Relaxed crystal structures

Mo2Se3S4 (C2), relaxed in r2SCAN+rVV10:
{"group": "C2", "cell": {"a": 6.338, "b": 10.987, "c": 11.992, "beta": 91.15}, "sites": [["Mo", "2a", 0, 0, 0], ["Mo", "2a", 0, 0.4998, 0], ["Mo", "4c", 0.2506, 0.2499, 0.0005], ["S", "4c", 0.0044, 0.1667, 0.1294], ["S", "4c", 0.0058, 0.6661, 0.13], ["S", "4c", 0.2551, 0.4169, 0.1301], ["S", "4c", 0.7545, 0.4165, 0.1298], ["Se", "4c", 0.0305, 0.081, 0.4035], ["Se", "4c", 0.037, 0.4089, 0.4042], ["Se", "4c", 0.2717, 0.2436, 0.3955]]}

MoSeS (P3m1), relaxed in r2SCAN+rVV10:
{"group": "P3m1", "cell": {"a": 3.242, "c": 19.101}, "sites": [["Mo", "1a", 0, 0, 0], ["Mo", "1c", "2/3", "1/3", 0.3325], ["Mo", "1b", "1/3", "2/3", 0.6815], ["S", "1b", "1/3", "2/3", 0.9204], ["S", "1a", 0, 0, 0.2529], ["S", "1c", "2/3", "1/3", 0.7612], ["Se", "1b", "1/3", "2/3", 0.0886], ["Se", "1a", 0, 0, 0.421], ["Se", "1c", "2/3", "1/3", 0.5931]]}

MoSeS (P3m1), relaxed in r2SCAN+rVV10:
{"group": "P3m1", "cell": {"a": 3.242, "c": 12.75}, "sites": [["Mo", "1a", 0, 0, 0.2384], ["S", "1b", "1/3", "2/3", 0.1191], ["Se", "1b", "1/3", "2/3", 0.371], ["Mo", "1c", "2/3", "1/3", 0.7614], ["S", "1a", 0, 0, 0.8806], ["Se", "1a", 0, 0, 0.6288]]}
